Relaxed structures: I4/mmm In(110) on Pm-3m PrHg(100)

5 cells of In(110) on 4 of PrHg(100), with [1-13] along [010]; the film is strained by +3.5% and +2.5% in the plane and −4.7% along its normal. The learned potential PET-MAD placed the film on the substrate, for up to three pairs of terminations. DFT then relaxed up to 6 Å on each side of the interface, with the rest of the substrate held and the rest of the film rigid, and the same atoms of each slab alone.

The interface (Hg16In25Pr16), relaxed in r2SCAN+rVV10:
57
Lattice="7.6502 0 0 0 7.6502 0 0 0 38.4" pbc="T T F"
Hg 1.92 1.903 6.844
Hg 5.745 1.903 6.844
Hg 1.92 5.728 6.844
Hg 5.745 5.728 6.844
Pr 0.006 3.817 8.657
Pr 3.831 3.817 8.657
Pr 0.006 7.643 8.657
Pr 3.831 7.643 8.657
Hg 1.922 1.915 10.634
Hg 5.747 1.915 10.634
Hg 1.922 5.74 10.634
Hg 5.747 5.74 10.634
Pr 0 0 12.64
Pr 3.825 0 12.64
Pr 0 3.825 12.64
Pr 3.825 3.825 12.64
Hg 1.913 1.913 14.553
Hg 5.738 1.913 14.553
Hg 1.913 5.738 14.553
Hg 5.738 5.738 14.553
Pr 7.598 7.629 16.343
Pr 3.854 3.843 16.424
Pr 3.769 0.017 16.636
Pr 0.051 3.802 16.623
Hg 5.508 2.168 18.559
Hg 2.23 5.481 18.618
Hg 5.507 5.484 18.578
Hg 2.265 2.216 18.651
Pr 0.058 0.023 19.668
Pr 0.02 3.828 20.407
Pr 3.908 0.002 20.456
Pr 3.887 3.828 21.357
In 1.595 1.526 22.106
In 1.566 6.121 22.102
In 6.208 1.528 22.176
In 6.189 6.137 22.152
In 3.961 1.435 24.24
In 1.95 3.689 24.226
In 3.753 6.223 24.22
In 5.772 3.962 24.265
In 7.427 1.512 25.015
In 0.331 6.136 24.955
In 1.644 0.78 27.268
In 4.704 2.31 27.268
In 0.114 3.84 27.268
In 3.174 5.37 27.268
In 6.234 6.9 27.268
In 3.94 0.01 29.494
In 7 1.54 29.494
In 2.41 3.07 29.494
In 5.47 4.6 29.494
In 0.88 6.13 29.494
In 1.646 0.779 31.72
In 4.706 2.309 31.72
In 0.115 3.839 31.72
In 3.176 5.369 31.72
In 6.236 6.899 31.72

The strained slab of I4/mmm In(110) alone (In25), relaxed in r2SCAN+rVV10:
25
Lattice="7.6502 0 0 0 7.6502 0 0 0 22.4" pbc="T T F"
In 1.64 0.821 6.509
In 4.695 2.351 6.51
In 0.125 3.874 6.511
In 3.176 5.407 6.512
In 6.24 6.946 6.507
In 3.939 0.052 8.887
In 6.992 1.585 8.891
In 2.407 3.112 8.903
In 5.474 4.644 8.881
In 0.877 6.174 8.889
In 1.638 0.82 11.214
In 4.698 2.35 11.214
In 0.108 3.88 11.214
In 3.168 5.41 11.214
In 6.228 6.94 11.214
In 3.934 0.05 13.439
In 6.994 1.58 13.439
In 2.404 3.11 13.439
In 5.464 4.64 13.439
In 0.874 6.17 13.439
In 1.639 0.819 15.666
In 4.699 2.349 15.666
In 0.109 3.879 15.666
In 3.169 5.409 15.666
In 6.229 6.939 15.666

The interface (Hg16In25Pr16), relaxed in r2SCAN+rVV10:
57
Lattice="7.6502 0 0 0 7.6502 0 0 0 38.4" pbc="T T F"
Pr 0.007 3.817 7.038
Pr 3.832 3.817 7.038
Pr 0.007 7.643 7.038
Pr 3.832 7.643 7.038
Hg 1.919 1.908 8.812
Hg 5.745 1.908 8.812
Hg 1.919 5.733 8.812
Hg 5.745 5.733 8.812
Pr 0 3.823 10.932
Pr 3.826 3.823 10.932
Pr 0 7.648 10.932
Pr 3.826 7.648 10.932
Hg 1.913 1.913 12.87
Hg 5.738 1.913 12.87
Hg 1.913 5.738 12.87
Hg 5.738 5.738 12.87
Pr 0 0 14.782
Pr 3.825 0 14.782
Pr 0 3.825 14.782
Pr 3.825 3.825 14.782
Hg 1.699 2.129 16.808
Hg 5.961 2.131 16.815
Hg 1.695 5.516 16.814
Hg 5.964 5.516 16.819
Pr 3.829 7.648 18.067
Pr 0.008 0 18.671
Pr 3.827 3.825 18.67
Pr 0.006 3.825 19.536
Hg 2.239 1.55 20.316
Hg 5.381 1.594 20.31
Hg 2.284 6.061 20.317
Hg 5.421 6.103 20.31
In 7.608 1.527 22.221
In 2.311 3.779 22.222
In 5.362 3.875 22.214
In 0.052 6.127 22.214
In 3.837 0.011 22.478
In 0.018 3.843 24.549
In 1.577 0.792 24.635
In 4.612 2.288 24.638
In 3.079 5.397 24.631
In 6.118 6.909 24.634
In 3.849 0.021 26.959
In 6.909 1.551 26.959
In 2.318 3.081 26.959
In 5.379 4.611 26.959
In 0.788 6.141 26.959
In 1.554 0.781 29.185
In 4.615 2.311 29.185
In 0.024 3.841 29.185
In 3.085 5.371 29.185
In 6.145 6.901 29.185
In 3.85 0.02 31.411
In 6.91 1.55 31.411
In 2.32 3.08 31.411
In 5.38 4.61 31.411
In 0.79 6.14 31.411
